Relaxed structures: Pnma GeSe(100) on Fddd SrN6(001)

6 cells of GeSe(100) on 3 of SrN6(001), with [011] along [100]; the film is strained by +3.1% and −1.1% in the plane and −0.4% along its normal. The learned potential PET-MAD placed the film on the substrate, for up to three pairs of terminations. DFT then relaxed up to 6 Å on each side of the interface, with the rest of the substrate held and the rest of the film rigid, and the same atoms of each slab alone.

The interface (60 Ge, 126 N, 60 Se and 21 Sr atoms), relaxed in r2SCAN+rVV10:
267
Lattice="6.1049 0 0 -3.0525 17.351 0 0 0 61.44" pbc="T T F"
N 4.201 0.14 6.722
N 4.939 5.602 6.715
N -0.009 5.762 6.721
N 1.149 5.923 6.722
N 1.886 11.385 6.715
N 3.044 11.546 6.721
N -1.904 11.707 6.722
N -1.166 17.169 6.715
N -0.009 17.33 6.721
Sr 6.099 0.007 8.331
Sr 3.046 5.791 8.331
Sr -0.006 11.575 8.331
N 4.577 2.9 9.643
N 1.524 8.684 9.643
N -1.528 14.467 9.643
N 5.502 2.186 9.662
N 3.651 3.614 9.657
N 2.45 7.97 9.662
N 0.599 9.397 9.657
N -0.603 13.753 9.662
N -2.454 15.181 9.657
N 3.05 0.005 9.773
N 2.157 0.76 9.755
N 0.892 5.034 9.766
N -0.002 5.788 9.773
N -0.895 6.544 9.755
N 3.944 10.818 9.766
N 3.05 11.572 9.773
N 2.157 12.327 9.755
N 0.892 16.602 9.766
Sr 1.524 2.894 11.21
Sr 4.577 8.678 11.21
Sr 1.524 14.461 11.21
N 3.69 2.12 12.634
N -0.638 3.663 12.634
N 0.638 7.904 12.634
N 2.415 9.447 12.634
N 3.69 13.688 12.634
N -0.638 15.231 12.634
N 0 0 12.652
N 0.889 0.771 12.669
N 4.579 2.892 12.651
N 2.164 5.012 12.669
N 3.053 5.784 12.652
N 3.941 6.555 12.669
N 1.526 8.675 12.651
N -0.889 10.796 12.669
N 0 11.567 12.652
N 0.889 12.339 12.669
N -1.526 14.459 12.651
N 2.164 16.579 12.669
Sr 3.053 0 14.103
Sr 0 5.784 14.103
Sr 3.053 11.567 14.103
N 5.216 0.771 15.537
N 3.941 5.012 15.537
N 2.164 6.555 15.537
N 0.889 10.796 15.537
N -0.889 12.339 15.537
N -2.164 16.579 15.537
N 0 0 15.554
N 2.415 2.12 15.572
N 1.526 2.892 15.555
N 0.638 3.663 15.572
N 3.053 5.784 15.554
N -0.638 7.904 15.572
N -1.526 8.675 15.555
N 3.69 9.447 15.572
N 0 11.567 15.554
N 2.415 13.688 15.572
N 1.526 14.459 15.555
N 0.638 15.231 15.572
Sr 4.579 2.892 17.006
Sr 1.526 8.675 17.006
Sr -1.526 14.459 17.006
N 0.638 2.12 18.44
N 2.415 3.663 18.44
N 3.69 7.904 18.44
N -0.638 9.447 18.44
N 0.638 13.688 18.44
N 2.415 15.231 18.44
N 3.053 0 18.458
N 3.941 0.771 18.475
N 1.526 2.892 18.457
N 5.216 5.012 18.475
N 0 5.784 18.458
N 0.889 6.555 18.475
N -1.526 8.675 18.457
N 2.164 10.796 18.475
N 3.053 11.567 18.458
N -2.164 12.339 18.475
N 1.526 14.459 18.457
N -0.889 16.579 18.475
Sr 0 0 19.909
Sr 3.053 5.784 19.909
Sr 0 11.567 19.909
N 2.164 0.771 21.343
N 0.889 5.012 21.343
N -0.889 6.555 21.343
N 3.941 10.796 21.343
N 2.164 12.339 21.343
N 0.889 16.579 21.343
N 3.053 0 21.36
N 5.467 2.12 21.378
N 4.579 2.892 21.361
N 3.69 3.663 21.378
N 0 5.784 21.36
N 2.415 7.904 21.378
N 1.526 8.675 21.361
N 0.638 9.447 21.378
N 3.053 11.567 21.36
N -0.638 13.688 21.378
N -1.526 14.459 21.361
N -2.415 15.231 21.378
Sr 1.527 2.885 22.811
Sr -1.528 8.681 22.807
Sr 1.526 14.453 22.803
N 6.098 0.005 24.206
N 0.884 0.764 24.24
N 2.19 4.995 24.23
N 3.076 5.762 24.195
N 3.961 6.526 24.176
N -0.894 10.796 24.246
N -0.004 11.557 24.22
N 0.886 12.317 24.209
N 2.154 16.598 24.189
N 0.608 7.953 24.291
N 1.531 8.671 24.343
N 3.648 13.741 24.329
N -1.527 14.45 24.335
N -0.597 15.161 24.308
N 3.66 2.157 24.355
N 4.581 2.879 24.37
N -0.603 3.602 24.356
N 2.455 9.388 24.362
Sr 0.03 5.803 25.658
Sr 3.038 11.584 25.699
Sr -0.005 17.307 25.677
N 3.091 6.074 27.13
N 1.97 6.403 27.087
N -1.965 16.66 27.075
N 3.046 17.067 27.131
N 5.001 0.122 27.202
N 4.215 5.749 27.204
N -0.01 11.759 27.223
N -1.147 12.033 27.19
N 1.126 11.485 27.279
Ge 1.459 4.083 30.124
Ge 0.435 9.871 30.137
Ge 3.048 12.763 30.099
Ge -0.541 15.636 30.149
Ge 5.003 1.193 30.151
Ge 3.998 6.979 30.17
Se 1.474 1.519 30.286
Se 0.451 7.303 30.336
Se 3.002 10.201 30.283
Se 2.012 15.987 30.347
Se 4.002 4.414 30.355
Se -0.502 13.081 30.371
Se 4.539 1.519 32.62
Se 0.956 4.409 32.572
Se 3.504 7.314 32.618
Se -0.035 10.189 32.597
Se 2.546 13.082 32.567
Se -1.034 15.988 32.599
Ge 1.98 1.187 32.784
Ge 4.504 4.072 32.832
Ge 0.94 6.966 32.813
Ge 3.498 9.873 32.777
Ge -0.012 12.746 32.839
Ge 2.513 15.633 32.819
Ge 5.997 0.421 35.537
Ge 2.436 3.313 35.537
Ge 4.979 6.205 35.537
Ge 1.418 9.097 35.537
Ge 3.962 11.988 35.537
Ge 0.401 14.88 35.537
Se 3.443 0.063 35.811
Se -0.118 2.955 35.811
Se 2.426 5.846 35.811
Se -1.135 8.738 35.811
Se 1.408 11.63 35.811
Se -2.153 14.522 35.811
Se 0.391 0.06 38.024
Se 2.935 2.951 38.024
Se -0.626 5.843 38.024
Se 1.917 8.735 38.024
Se -1.644 11.627 38.024
Se 0.9 14.519 38.024
Ge 2.942 0.417 38.299
Ge 5.485 3.309 38.299
Ge 1.924 6.201 38.299
Ge 4.468 9.093 38.299
Ge 0.907 11.985 38.299
Ge 3.45 14.877 38.299
Ge 5.068 1.174 40.969
Ge 1.506 4.066 40.969
Ge 4.05 6.958 40.969
Ge 0.489 9.85 40.969
Ge 3.033 12.741 40.969
Ge -0.529 15.633 40.969
Se 1.517 1.536 41.248
Se 4.061 4.428 41.248
Se 0.499 7.32 41.248
Se 3.043 10.212 41.248
Se -0.518 13.104 41.248
Se 2.026 15.995 41.248
Se 4.573 1.536 43.454
Se 1.011 4.428 43.454
Se 3.555 7.32 43.454
Se -0.006 10.211 43.454
Se 2.538 13.103 43.454
Se -1.024 15.995 43.454
Ge 2.019 1.176 43.732
Ge 4.563 4.068 43.732
Ge 1.002 6.96 43.732
Ge 3.545 9.852 43.732
Ge -0.016 12.744 43.732
Ge 2.528 15.636 43.732
Ge 5.997 0.421 46.402
Ge 2.436 3.313 46.402
Ge 4.979 6.205 46.402
Ge 1.418 9.097 46.402
Ge 3.962 11.988 46.402
Ge 0.401 14.88 46.402
Se 3.443 0.063 46.677
Se -0.118 2.955 46.677
Se 2.426 5.846 46.677
Se -1.135 8.738 46.677
Se 1.408 11.63 46.677
Se -2.153 14.522 46.677
Se 0.391 0.06 48.889
Se 2.935 2.951 48.889
Se -0.626 5.843 48.889
Se 1.917 8.735 48.889
Se -1.644 11.627 48.889
Se 0.9 14.519 48.889
Ge 2.942 0.417 49.164
Ge 5.485 3.309 49.164
Ge 1.924 6.201 49.164
Ge 4.468 9.093 49.164
Ge 0.907 11.985 49.164
Ge 3.45 14.877 49.164
Ge 5.014 1.119 51.96
Ge 1.453 4.011 51.96
Ge 3.996 6.903 51.96
Ge 0.435 9.795 51.96
Ge 2.979 12.687 51.96
Ge -0.582 15.579 51.96
Se 1.475 1.467 52.186
Se 4.019 4.359 52.186
Se 0.457 7.25 52.186
Se 3.001 10.142 52.186
Se -0.56 13.034 52.186
Se 1.984 15.926 52.186
Se 4.513 1.478 54.423
Se 0.951 4.369 54.423
Se 3.495 7.261 54.423
Se -0.066 10.153 54.423
Se 2.478 13.045 54.423
Se -1.084 15.937 54.423
Ge 1.951 1.14 54.642
Ge 4.495 4.032 54.642
Ge 0.934 6.924 54.642
Ge 3.478 9.816 54.642
Ge -0.084 12.708 54.642
Ge 2.46 15.6 54.642

The strained slab of Pnma GeSe(100) alone (60 Ge and 60 Se atoms), relaxed in r2SCAN+rVV10:
120
Lattice="6.1049 0 0 -3.0525 17.351 0 0 0 38.4" pbc="T T F"
Ge 5 1.174 6.944
Ge 1.437 4.065 6.943
Ge 3.981 6.957 6.944
Ge 0.42 9.849 6.944
Ge 2.963 12.741 6.943
Ge -0.596 15.633 6.942
Se 1.453 1.506 7.145
Se 3.996 4.398 7.146
Se 0.435 7.29 7.146
Se 2.978 10.182 7.146
Se -0.583 13.074 7.144
Se 1.962 15.966 7.145
Se 4.517 1.503 9.401
Se 0.955 4.394 9.401
Se 3.498 7.287 9.401
Se -0.064 10.179 9.401
Se 2.48 13.071 9.4
Se -1.079 15.962 9.4
Ge 1.955 1.165 9.621
Ge 4.497 4.058 9.622
Ge 0.936 6.949 9.622
Ge 3.479 9.842 9.622
Ge -0.083 12.734 9.62
Ge 2.463 15.626 9.621
Ge 6 0.461 12.387
Ge 2.439 3.353 12.387
Ge 4.983 6.244 12.387
Ge 1.421 9.136 12.387
Ge 3.965 12.028 12.387
Ge 0.404 14.92 12.387
Se 3.447 0.102 12.662
Se -0.115 2.994 12.662
Se 2.429 5.886 12.662
Se -1.132 8.778 12.662
Se 1.412 11.67 12.662
Se -2.15 14.561 12.662
Se 0.394 0.099 14.874
Se 2.938 2.991 14.874
Se -0.623 5.883 14.874
Se 1.921 8.775 14.874
Se -1.641 11.666 14.874
Se 0.903 14.558 14.874
Ge 2.945 0.457 15.149
Ge 5.489 3.349 15.149
Ge 1.927 6.24 15.149
Ge 4.471 9.132 15.149
Ge 0.91 12.024 15.149
Ge 3.454 14.916 15.149
Ge 5.071 1.214 17.82
Ge 1.51 4.105 17.82
Ge 4.053 6.997 17.82
Ge 0.492 9.889 17.82
Ge 3.036 12.781 17.82
Ge -0.525 15.673 17.82
Se 1.52 1.576 18.098
Se 4.064 4.468 18.098
Se 0.503 7.359 18.098
Se 3.047 10.251 18.098
Se -0.515 13.143 18.098
Se 2.029 16.035 18.098
Se 4.576 1.575 20.305
Se 1.015 4.467 20.305
Se 3.558 7.359 20.305
Se -0.003 10.251 20.305
Se 2.541 13.143 20.305
Se -1.02 16.035 20.305
Ge 2.023 1.216 20.582
Ge 4.566 4.108 20.582
Ge 1.005 7 20.582
Ge 3.549 9.891 20.582
Ge -0.012 12.783 20.582
Ge 2.531 15.675 20.582
Ge 6 0.461 23.253
Ge 2.439 3.353 23.253
Ge 4.983 6.244 23.253
Ge 1.421 9.136 23.253
Ge 3.965 12.028 23.253
Ge 0.404 14.92 23.253
Se 3.447 0.102 23.527
Se -0.115 2.994 23.527
Se 2.429 5.886 23.527
Se -1.132 8.778 23.527
Se 1.412 11.67 23.527
Se -2.15 14.561 23.527
Se 0.394 0.099 25.739
Se 2.938 2.991 25.739
Se -0.623 5.883 25.739
Se 1.921 8.775 25.739
Se -1.641 11.666 25.739
Se 0.903 14.558 25.739
Ge 2.945 0.457 26.015
Ge 5.489 3.349 26.015
Ge 1.927 6.24 26.015
Ge 4.471 9.132 26.015
Ge 0.91 12.024 26.015
Ge 3.454 14.916 26.015
Ge 5.017 1.159 28.81
Ge 1.456 4.051 28.81
Ge 4 6.943 28.81
Ge 0.439 9.835 28.81
Ge 2.982 12.726 28.81
Ge -0.579 15.618 28.81
Se 1.478 1.506 29.036
Se 4.022 4.398 29.036
Se 0.461 7.29 29.036
Se 3.004 10.182 29.036
Se -0.557 13.074 29.036
Se 1.987 15.966 29.036
Se 4.516 1.517 31.274
Se 0.955 4.409 31.274
Se 3.498 7.301 31.274
Se -0.063 10.193 31.274
Se 2.481 13.084 31.274
Se -1.08 15.976 31.274
Ge 1.955 1.18 31.492
Ge 4.499 4.072 31.492
Ge 0.937 6.963 31.492
Ge 3.481 9.855 31.492
Ge -0.08 12.747 31.492
Ge 2.464 15.639 31.492

The interface (60 Ge, 126 N, 60 Se and 21 Sr atoms), relaxed in r2SCAN+rVV10:
267
Lattice="6.1049 0 0 -3.0525 17.351 0 0 0 61.44" pbc="T T F"
N 0.957 1.886 6.905
N 1.51 2.918 6.896
N 2.063 3.95 6.87
N 4.009 7.67 6.905
N 4.562 8.702 6.896
N -0.99 9.733 6.87
N 0.957 13.453 6.905
N 1.509 14.485 6.896
N 2.063 15.517 6.87
Sr 6.098 0.013 8.323
Sr 3.046 5.797 8.323
Sr -0.007 11.58 8.323
N 2.15 0.743 9.732
N 4.575 2.893 9.742
N 3.69 3.658 9.743
N 0.901 5.036 9.732
N -0.903 6.527 9.732
N 1.522 8.677 9.742
N 0.637 9.442 9.743
N 3.953 10.819 9.732
N 2.15 12.31 9.732
N -1.53 14.461 9.742
N -2.415 15.225 9.743
N 0.901 16.603 9.732
N 5.458 2.128 9.774
N -0.001 5.781 9.751
N 2.406 7.911 9.774
N 3.051 11.564 9.751
N -0.646 13.695 9.774
N -0.001 17.348 9.751
Sr 1.526 2.892 11.217
Sr -1.526 8.676 11.217
Sr 1.526 14.459 11.217
N 0 0 12.669
N 0.889 0.771 12.686
N 3.69 2.12 12.651
N 4.579 2.892 12.668
N -0.638 3.663 12.651
N 2.164 5.012 12.686
N 3.053 5.784 12.669
N 3.941 6.555 12.686
N 0.638 7.904 12.651
N 1.526 8.675 12.668
N 2.415 9.447 12.651
N -0.889 10.796 12.686
N 0 11.567 12.669
N 0.889 12.339 12.686
N 3.69 13.688 12.651
N -1.526 14.459 12.668
N -0.638 15.231 12.651
N 2.164 16.579 12.686
Sr 3.053 0 14.12
Sr 0 5.784 14.12
Sr 3.053 11.567 14.12
N 0 0 15.571
N 5.216 0.771 15.554
N 2.415 2.12 15.589
N 1.526 2.892 15.572
N 0.638 3.663 15.589
N 3.941 5.012 15.554
N 3.053 5.784 15.571
N 2.164 6.555 15.554
N -0.638 7.904 15.589
N -1.526 8.675 15.572
N 3.69 9.447 15.589
N 0.889 10.796 15.554
N 0 11.567 15.571
N -0.889 12.339 15.554
N 2.415 13.688 15.589
N 1.526 14.459 15.572
N 0.638 15.231 15.589
N -2.164 16.579 15.554
Sr 4.579 2.892 17.023
Sr 1.526 8.675 17.023
Sr -1.526 14.459 17.023
N 3.053 0 18.475
N 3.941 0.771 18.491
N 0.638 2.12 18.457
N 1.526 2.892 18.474
N 2.415 3.663 18.457
N 5.216 5.012 18.491
N 0 5.784 18.475
N 0.889 6.555 18.491
N 3.69 7.904 18.457
N -1.526 8.675 18.474
N -0.638 9.447 18.457
N 2.164 10.796 18.491
N 3.053 11.567 18.475
N -2.164 12.339 18.491
N 0.638 13.688 18.457
N 1.526 14.459 18.474
N 2.415 15.231 18.457
N -0.889 16.579 18.491
Sr 0 0 19.925
Sr 3.053 5.784 19.925
Sr 0 11.567 19.925
N 3.053 0 21.376
N 2.164 0.771 21.359
N 5.467 2.12 21.394
N 4.579 2.892 21.377
N 3.69 3.663 21.394
N 0.889 5.012 21.359
N 0 5.784 21.376
N -0.889 6.555 21.359
N 2.415 7.904 21.394
N 1.526 8.675 21.377
N 0.638 9.447 21.394
N 3.941 10.796 21.359
N 3.053 11.567 21.376
N 2.164 12.339 21.359
N -0.638 13.688 21.394
N -1.526 14.459 21.377
N -2.415 15.231 21.394
N 0.889 16.579 21.359
Sr 1.531 2.887 22.849
Sr -1.523 8.671 22.846
Sr 1.518 14.456 22.842
N 0.918 0.701 24.196
N 1.522 8.684 24.245
N 2.37 9.489 24.185
N 3.701 13.641 24.243
N 3.055 17.324 24.219
N 3.707 2.103 24.31
N 4.585 2.878 24.318
N -0.642 3.655 24.297
N 2.168 5.033 24.261
N 3.07 5.781 24.258
N 3.972 6.529 24.278
N 0.67 7.881 24.27
N -0.899 10.793 24.323
N -0.014 11.562 24.298
N 0.871 12.329 24.298
N -1.537 14.427 24.282
N -0.667 15.211 24.29
N 2.139 16.592 24.264
Sr 0.031 5.776 25.736
Sr 3.022 11.546 25.709
Sr -0.008 17.312 25.73
N 1.819 1.725 26.992
N 1.439 2.83 27.016
N 4.418 8.57 26.993
N 3.768 9.54 26.982
N 1.053 3.934 27.082
N -1.035 7.598 27.055
N 2.176 13.435 27.105
N 1.635 14.472 27.076
N 1.094 15.51 27.078
Ge 1.394 10.979 29.94
Ge -0.131 2.318 29.988
Ge 2.386 5.208 29.98
Ge -2.188 13.911 30.014
Ge 0.375 16.754 29.952
Ge -1.172 8.123 30.06
Se 2.421 2.664 30.221
Se 4.956 5.557 30.154
Se 1.411 8.429 30.168
Se 3.937 11.347 30.151
Se 0.381 14.216 30.219
Se 2.931 17.106 30.156
Se 5.48 2.648 32.439
Se 1.91 5.55 32.44
Se 0.901 11.32 32.398
Se -0.118 17.11 32.415
Se 4.469 8.432 32.52
Se 3.441 14.218 32.471
Ge -0.646 5.21 32.632
Ge -1.65 11 32.642
Ge -2.674 16.782 32.642
Ge 2.925 2.311 32.691
Ge 1.901 8.106 32.658
Ge 0.886 13.876 32.689
Ge 0.767 1.489 35.392
Ge 3.311 4.381 35.392
Ge -0.25 7.273 35.392
Ge 2.293 10.165 35.392
Ge -1.268 13.056 35.392
Ge 1.276 15.948 35.392
Se 4.319 1.131 35.667
Se 0.757 4.023 35.667
Se 3.301 6.914 35.667
Se -0.26 9.806 35.667
Se 2.284 12.698 35.667
Se -1.278 15.59 35.667
Se 1.266 1.127 37.879
Se 3.81 4.019 37.879
Se 0.249 6.911 37.879
Se 2.793 9.803 37.879
Se -0.769 12.695 37.879
Se 1.775 15.587 37.879
Ge 3.817 1.485 38.154
Ge 0.256 4.377 38.154
Ge 2.799 7.269 38.154
Ge -0.762 10.161 38.154
Ge 1.782 13.053 38.154
Ge -1.779 15.944 38.154
Ge -0.162 2.242 40.825
Ge 2.382 5.134 40.825
Ge -1.179 8.026 40.825
Ge 1.364 10.917 40.825
Ge -2.197 13.809 40.825
Ge 0.347 16.701 40.825
Se 2.392 2.604 41.103
Se 4.936 5.496 41.103
Se 1.375 8.388 41.103
Se 3.919 11.28 41.103
Se 0.357 14.171 41.103
Se 2.901 17.063 41.103
Se 5.448 2.604 43.31
Se 1.887 5.496 43.31
Se 4.43 8.388 43.31
Se 0.869 11.279 43.31
Se 3.413 14.171 43.31
Se -0.148 17.063 43.31
Ge 2.894 2.244 43.587
Ge -0.667 5.136 43.587
Ge 1.877 8.028 43.587
Ge -1.684 10.92 43.587
Ge 0.859 13.812 43.587
Ge -2.702 16.703 43.587
Ge 0.767 1.489 46.258
Ge 3.311 4.381 46.258
Ge -0.25 7.273 46.258
Ge 2.293 10.165 46.258
Ge -1.268 13.056 46.258
Ge 1.276 15.948 46.258
Se 4.319 1.131 46.532
Se 0.757 4.023 46.532
Se 3.301 6.914 46.532
Se -0.26 9.806 46.532
Se 2.284 12.698 46.532
Se -1.278 15.59 46.532
Se 1.266 1.127 48.744
Se 3.81 4.019 48.744
Se 0.249 6.911 48.744
Se 2.793 9.803 48.744
Se -0.769 12.695 48.744
Se 1.775 15.587 48.744
Ge 3.817 1.485 49.02
Ge 0.256 4.377 49.02
Ge 2.799 7.269 49.02
Ge -0.762 10.161 49.02
Ge 1.782 13.053 49.02
Ge -1.779 15.944 49.02
Ge -0.216 2.187 51.815
Ge 2.328 5.079 51.815
Ge -1.233 7.971 51.815
Ge 1.311 10.863 51.815
Ge -2.251 13.755 51.815
Ge 0.293 16.646 51.815
Se 2.35 2.535 52.041
Se 4.894 5.426 52.041
Se 1.333 8.318 52.041
Se 3.876 11.21 52.041
Se 0.315 14.102 52.041
Se 2.859 16.994 52.041
Se 5.388 2.546 54.279
Se 1.827 5.437 54.279
Se 4.37 8.329 54.279
Se 0.809 11.221 54.279
Se 3.353 14.113 54.279
Se -0.208 17.005 54.279
Ge 2.827 2.208 54.497
Ge -0.735 5.1 54.497
Ge 1.809 7.992 54.497
Ge -1.752 10.884 54.497
Ge 0.792 13.775 54.497
Ge -2.769 16.667 54.497
